Relaxed structures: P6/mmm LaZn5(11-21) on P63/mmc BaAgSb(10-10)

2 cells of LaZn5(11-21) on 2 of BaAgSb(10-10), with [1-100] along [0001]; the film is strained by −1.7% and −2.8% in the plane and +1.9% along its normal. The learned potential PET-MAD placed the film on the substrate, for up to three pairs of terminations. DFT then relaxed up to 6 Å on each side of the interface, with the rest of the substrate held and the rest of the film rigid, and the same atoms of each slab alone.

The interface (24 Ag, 24 Ba, 12 La, 24 Sb and 60 Zn atoms), relaxed in r2SCAN+rVV10:
144
Lattice="0 9.2083 0 -9.6881 0 0 0 0 53.76" pbc="T T F"
Ag -7.264 6.901 7.102
Ag -2.42 6.901 7.102
Sb -9.686 6.899 8.164
Sb -4.842 6.899 8.164
Ba -7.265 4.609 9.653
Ba -2.421 4.609 9.653
Ba -7.262 9.203 9.65
Ba -2.418 9.203 9.65
Sb -9.685 2.301 10.903
Sb -4.841 2.301 10.903
Ag -4.843 6.907 10.966
Ag 0.001 6.907 10.966
Ag -7.261 2.301 12.387
Ag -2.417 2.301 12.387
Sb -7.266 6.906 12.366
Sb -2.422 6.906 12.366
Ba -4.844 0 13.77
Ba 0 0 13.77
Ba -4.844 4.604 13.77
Ba 0 4.604 13.77
Sb -7.266 2.302 15.168
Sb -2.422 2.302 15.168
Ag -7.266 6.906 15.168
Ag -2.422 6.906 15.168
Ag -4.844 2.302 16.567
Ag 0 2.302 16.567
Sb -4.844 6.906 16.567
Sb 0 6.906 16.567
Ba -7.266 0 17.965
Ba -2.422 0 17.965
Ba -7.266 4.604 17.965
Ba -2.422 4.604 17.965
Sb -4.844 2.302 19.363
Sb 0 2.302 19.363
Ag -4.844 6.906 19.363
Ag 0 6.906 19.363
Ag -7.266 2.302 20.762
Ag -2.422 2.302 20.762
Sb -7.266 6.906 20.762
Sb -2.422 6.906 20.762
Ba -4.844 0 22.16
Ba 0 0 22.16
Ba -4.844 4.604 22.16
Ba 0 4.604 22.16
Sb -7.266 2.302 23.559
Sb -2.422 2.302 23.559
Ag -7.266 6.906 23.559
Ag -2.422 6.906 23.559
Ag -4.844 2.302 24.957
Ag 0 2.302 24.957
Sb -4.844 6.906 24.957
Sb 0 6.906 24.957
Ba -7.266 0 26.355
Ba -2.422 0 26.355
Ba -7.266 4.604 26.355
Ba -2.422 4.604 26.355
Sb -9.659 2.302 27.723
Sb -4.879 2.303 27.724
Ag -4.836 6.906 27.775
Ag -0.014 6.907 27.777
Ag -2.425 2.302 28.848
Ag -7.271 2.304 29.048
Sb -7.274 6.907 29.207
Sb -2.422 6.908 29.273
Ba -9.673 4.671 30.626
Ba -4.869 4.684 30.601
Ba -9.67 9.143 30.628
Ba -4.872 9.132 30.597
Sb -2.426 2.3 31.507
Sb -7.282 2.311 31.727
Ag -4.692 2.299 33.087
Ag -0.256 2.3 33.273
Zn -2.439 0.851 33.979
Zn -2.439 3.749 33.976
Zn -7.177 5.543 34.258
Zn -7.179 8.259 34.251
La -2.429 6.903 34.448
Zn -4.791 4.604 34.535
Zn -0.002 4.624 34.536
Zn -4.793 9.203 34.535
Zn 0.001 9.181 34.534
La -7.262 2.293 34.784
Zn -8.958 6.902 35.496
Zn -3.982 2.299 35.714
La -0.931 2.3 36.679
Zn -3.288 4.638 36.707
La -5.792 6.904 36.73
Zn -3.287 9.169 36.704
Zn -8.171 4.625 36.795
Zn -0.893 5.451 36.829
Zn -0.892 8.356 36.827
Zn -8.17 9.179 36.798
Zn -5.694 0.746 36.904
Zn -5.696 3.852 36.901
Zn -2.635 6.904 37.907
Zn -7.438 2.3 38.003
Zn -1.902 0.007 39.075
Zn -9.187 0.788 39.076
La -4.299 2.3 39.131
Zn -9.188 3.812 39.076
Zn -6.763 4.643 39.095
Zn -1.902 4.592 39.075
Zn -4.333 5.383 39.069
Zn -4.333 8.425 39.069
Zn -6.763 9.165 39.096
La -9.139 6.903 39.173
Zn -1.181 2.3 40.248
Zn -6.025 6.904 40.248
Zn -5.309 -0.001 41.405
Zn -2.885 0.782 41.407
La -7.731 2.3 41.404
Zn -2.887 3.817 41.404
Zn -5.31 4.603 41.406
Zn -0.465 4.603 41.405
Zn -7.729 5.386 41.407
La -2.887 6.904 41.404
Zn -7.731 8.421 41.404
Zn -0.466 9.207 41.406
Zn -4.603 2.301 42.553
Zn -9.447 6.905 42.553
La -1.421 2.301 43.614
La -6.265 6.906 43.614
Zn -3.897 0.034 43.697
Zn -6.311 0.791 43.705
Zn -6.312 3.81 43.703
Zn -8.741 4.638 43.697
Zn -3.897 4.566 43.699
Zn -1.468 5.395 43.705
Zn -1.468 8.414 43.703
Zn -8.741 9.17 43.699
Zn -8.028 2.3 44.869
Zn -3.184 6.904 44.869
Zn -2.515 0.031 45.974
La -4.92 2.301 46.048
Zn -7.359 4.635 45.974
Zn -2.513 4.567 45.977
La -0.075 6.905 46.048
Zn -7.357 9.171 45.977
Zn -0.008 0.798 46.069
Zn -0.009 3.8 46.068
Zn -4.852 5.402 46.069
Zn -4.853 8.405 46.068
Zn -1.911 2.3 46.74
Zn -6.755 6.904 46.74

The strained slab of P6/mmm LaZn5(11-21) alone (12 La and 60 Zn atoms), relaxed in r2SCAN+rVV10:
72
Lattice="0 9.2083 0 -9.6881 0 0 0 0 25.6" pbc="T T F"
Zn -2.362 0.889 6.58
Zn -2.362 3.713 6.579
Zn -7.206 5.492 6.581
Zn -7.206 8.317 6.578
La -7.257 2.3 6.736
La -2.414 6.905 6.735
Zn -9.637 -0.001 6.78
Zn -4.793 0 6.78
Zn -9.638 4.604 6.78
Zn -4.793 4.603 6.78
Zn -4.086 2.302 7.817
Zn -8.931 6.906 7.815
Zn -8.201 0.035 9.012
Zn -5.785 0.814 9.041
La -0.96 2.303 9.007
Zn -5.786 3.792 9.04
Zn -8.201 4.571 9.012
Zn -3.357 4.639 9.012
Zn -0.942 5.419 9.04
La -5.805 6.907 9.007
Zn -0.942 8.395 9.039
Zn -3.356 9.175 9.012
Zn -7.5 2.303 10.175
Zn -2.656 6.907 10.175
Zn -1.929 0.015 11.321
Zn -9.199 0.779 11.327
La -4.327 2.304 11.338
Zn -9.199 3.829 11.325
Zn -6.773 4.62 11.321
Zn -1.929 4.593 11.321
Zn -4.355 5.383 11.326
La -9.171 6.908 11.339
Zn -4.355 8.434 11.325
Zn -6.773 9.197 11.321
Zn -1.213 2.306 12.476
Zn -6.057 6.91 12.476
Zn -5.34 0.005 13.633
Zn -0.497 0.004 13.633
Zn -2.917 0.788 13.635
La -7.762 2.305 13.631
Zn -2.919 3.822 13.632
Zn -5.341 4.609 13.633
Zn -0.496 4.609 13.633
Zn -7.761 5.392 13.635
La -2.918 6.91 13.631
Zn -7.763 8.426 13.632
Zn -4.635 2.307 14.781
Zn -9.479 6.911 14.781
La -1.452 2.307 15.841
La -6.296 6.911 15.841
Zn -3.928 0.039 15.925
Zn -6.343 0.797 15.933
Zn -6.344 3.815 15.931
Zn -8.772 4.644 15.925
Zn -3.928 4.571 15.927
Zn -1.499 5.401 15.933
Zn -1.5 8.42 15.931
Zn -8.772 9.175 15.927
Zn -8.06 2.305 17.097
Zn -3.216 6.909 17.097
Zn -2.547 0.037 18.201
Zn -7.391 4.641 18.201
Zn -2.544 4.572 18.204
Zn -7.388 9.176 18.204
Zn -0.039 0.803 18.297
La -4.951 2.306 18.276
Zn -0.041 3.806 18.295
Zn -4.883 5.407 18.297
La -0.107 6.91 18.276
Zn -4.885 8.41 18.295
Zn -1.942 2.306 18.967
Zn -6.786 6.91 18.967

The interface (24 Ag, 24 Ba, 12 La, 24 Sb and 60 Zn atoms), relaxed in r2SCAN+rVV10:
144
Lattice="0 9.2083 0 -9.6881 0 0 0 0 53.76" pbc="T T F"
Ag -7.264 6.901 7.266
Ag -2.42 6.901 7.266
Sb -9.686 6.899 8.328
Sb -4.842 6.899 8.328
Ba -7.265 4.609 9.817
Ba -2.421 4.609 9.817
Ba -7.262 9.203 9.815
Ba -2.418 9.203 9.815
Sb -9.685 2.301 11.067
Sb -4.841 2.301 11.067
Ag -4.843 6.907 11.13
Ag 0.001 6.907 11.13
Sb -7.266 6.906 12.53
Sb -2.422 6.906 12.53
Ag -7.261 2.301 12.551
Ag -2.417 2.301 12.551
Ba -4.844 0 13.934
Ba 0 0 13.934
Ba -4.844 4.604 13.934
Ba 0 4.604 13.934
Sb -7.266 2.302 15.333
Sb -2.422 2.302 15.333
Ag -7.266 6.906 15.333
Ag -2.422 6.906 15.333
Ag -4.844 2.302 16.731
Ag 0 2.302 16.731
Sb -4.844 6.906 16.731
Sb 0 6.906 16.731
Ba -7.266 0 18.129
Ba -2.422 0 18.129
Ba -7.266 4.604 18.129
Ba -2.422 4.604 18.129
Sb -4.844 2.302 19.528
Sb 0 2.302 19.528
Ag -4.844 6.906 19.528
Ag 0 6.906 19.528
Ag -7.266 2.302 20.926
Ag -2.422 2.302 20.926
Sb -7.266 6.906 20.926
Sb -2.422 6.906 20.926
Ba -4.844 0 22.324
Ba 0 0 22.324
Ba -4.844 4.604 22.324
Ba 0 4.604 22.324
Sb -7.266 2.302 23.723
Sb -2.422 2.302 23.723
Ag -7.266 6.906 23.723
Ag -2.422 6.906 23.723
Ag -4.844 2.302 25.121
Ag 0 2.302 25.121
Sb -4.844 6.906 25.121
Sb 0 6.906 25.121
Ba -7.266 0 26.519
Ba -2.422 0 26.519
Ba -7.266 4.604 26.519
Ba -2.422 4.604 26.519
Sb -9.674 2.294 27.916
Sb -4.864 2.256 27.921
Ag -9.684 6.943 27.921
Ag -4.855 7.032 27.907
Ag -2.422 2.208 29.173
Ag -7.276 2.258 29.285
Sb -2.424 6.995 29.34
Sb -7.275 6.966 29.376
Ba -4.811 4.753 30.401
Ba -0.096 4.645 30.705
Ba -9.675 9.065 30.804
Ba -4.878 9.178 30.958
Sb -2.34 2.233 31.882
Sb -7.334 2.642 32.051
Ag -4.641 3.156 32.991
Ag -0.114 1.774 33.501
Zn -1.166 6.097 33.908
Zn -6.137 1.331 34.111
Zn -3.215 7.393 34.645
Zn -3.238 4.689 34.687
La -7.831 5.971 34.696
Zn -0.672 8.326 34.828
Zn -8.014 9.102 34.821
Zn -5.51 8.318 34.902
La -3.026 1.342 34.972
Zn -7.974 2.84 35.007
Zn -0.684 3.905 35.024
Zn -5.509 3.613 35.27
Zn -4.836 6.043 36.109
Zn -9.661 1.385 36.188
Zn -1.686 2.957 37.248
Zn -8.97 3.772 37.249
La -1.755 6.025 37.2
Zn -6.55 7.498 37.195
Zn -8.941 8.277 37.201
Zn -4.113 8.33 37.215
La -6.545 1.397 37.31
Zn -4.078 3.72 37.316
Zn -6.57 4.571 37.272
Zn -1.669 9.058 37.271
Zn -3.386 1.407 38.381
Zn -8.256 6.043 38.372
La -0.252 1.423 39.554
Zn -5.097 2.939 39.554
Zn -7.519 3.726 39.556
Zn -2.674 3.726 39.555
Zn -0.251 4.509 39.557
La -5.096 6.027 39.554
Zn -0.253 7.543 39.554
Zn -7.518 8.33 39.555
Zn -2.675 8.33 39.556
Zn -5.095 9.113 39.557
Zn -6.806 1.423 40.712
Zn -1.962 6.027 40.712
La -3.7 1.425 41.818
Zn -8.513 2.951 41.845
Zn -6.099 3.724 41.835
Zn -1.253 3.726 41.836
Zn -3.669 4.498 41.846
La -8.544 6.029 41.818
Zn -3.668 7.555 41.845
Zn -6.097 8.33 41.836
Zn -1.255 8.328 41.835
Zn -8.513 9.102 41.846
Zn -0.537 1.424 42.968
Zn -5.381 6.028 42.968
La -7.078 1.423 44.137
Zn -2.271 2.903 44.097
Zn -9.553 3.691 44.138
Zn -4.709 3.759 44.136
Zn -7.115 4.548 44.098
La -2.234 6.027 44.137
Zn -7.115 7.507 44.097
Zn -4.709 8.295 44.138
Zn -9.553 8.363 44.136
Zn -2.271 9.152 44.098
Zn -3.986 1.422 45.337
Zn -8.83 6.026 45.337
La -0.798 1.423 46.425
Zn -8.137 3.679 46.356
Zn -3.294 3.767 46.355
La -5.643 6.027 46.425
Zn -3.293 8.283 46.356
Zn -8.138 8.371 46.355
Zn -5.734 2.855 46.542
Zn -0.888 4.589 46.541
Zn -0.89 7.459 46.542
Zn -5.732 9.193 46.541

The strained slab of P6/mmm LaZn5(11-21) alone (12 La and 60 Zn atoms), relaxed in r2SCAN+rVV10:
72
Lattice="0 9.2083 0 -9.6881 0 0 0 0 25.6" pbc="T T F"
Zn -6.108 1.444 6.622
Zn -1.264 6.048 6.622
La -3.04 1.444 7.278
Zn -8.031 2.92 7.265
Zn -3.187 4.572 7.266
La -7.884 6.048 7.278
Zn -3.187 7.524 7.265
Zn -8.031 9.176 7.266
Zn -5.521 3.694 7.392
Zn -0.677 3.799 7.392
Zn -0.677 8.298 7.392
Zn -5.521 8.403 7.392
Zn -0.021 1.444 8.448
Zn -4.865 6.048 8.448
Zn -1.718 2.964 9.641
Zn -4.15 3.678 9.64
Zn -8.994 3.815 9.641
Zn -6.562 4.529 9.641
Zn -6.562 7.568 9.641
Zn -8.994 8.282 9.64
Zn -4.15 8.419 9.641
Zn -1.718 9.133 9.641
La -6.625 1.444 9.745
La -1.781 6.048 9.745
Zn -3.401 1.445 10.802
Zn -8.245 6.049 10.802
La -0.281 1.445 11.974
Zn -5.125 2.962 11.974
Zn -7.548 3.749 11.976
Zn -2.703 3.749 11.975
Zn -0.279 4.532 11.977
La -5.125 6.05 11.974
Zn -0.281 7.566 11.974
Zn -7.547 8.353 11.975
Zn -2.704 8.353 11.976
Zn -5.123 9.136 11.977
Zn -6.835 1.446 13.131
Zn -1.991 6.05 13.131
La -3.729 1.447 14.238
La -8.573 6.051 14.238
Zn -8.541 2.973 14.265
Zn -6.128 3.747 14.255
Zn -1.282 3.749 14.256
Zn -3.697 4.52 14.266
Zn -3.697 7.578 14.265
Zn -6.126 8.353 14.256
Zn -1.284 8.351 14.255
Zn -8.541 9.124 14.266
Zn -0.565 1.446 15.388
Zn -5.409 6.051 15.388
Zn -2.3 2.926 16.517
Zn -7.144 4.57 16.518
Zn -7.144 7.53 16.517
Zn -2.3 9.174 16.518
La -7.107 1.446 16.557
Zn -9.582 3.713 16.558
Zn -4.738 3.782 16.556
La -2.263 6.05 16.557
Zn -4.738 8.318 16.558
Zn -9.582 8.386 16.556
Zn -4.014 1.445 17.756
Zn -8.858 6.049 17.756
La -0.827 1.446 18.845
Zn -8.166 3.701 18.776
Zn -3.322 3.79 18.775
La -5.671 6.05 18.845
Zn -3.322 8.305 18.776
Zn -8.166 8.394 18.775
Zn -5.761 0.007 18.961
Zn -5.763 2.878 18.962
Zn -0.916 4.612 18.961
Zn -0.919 7.482 18.962
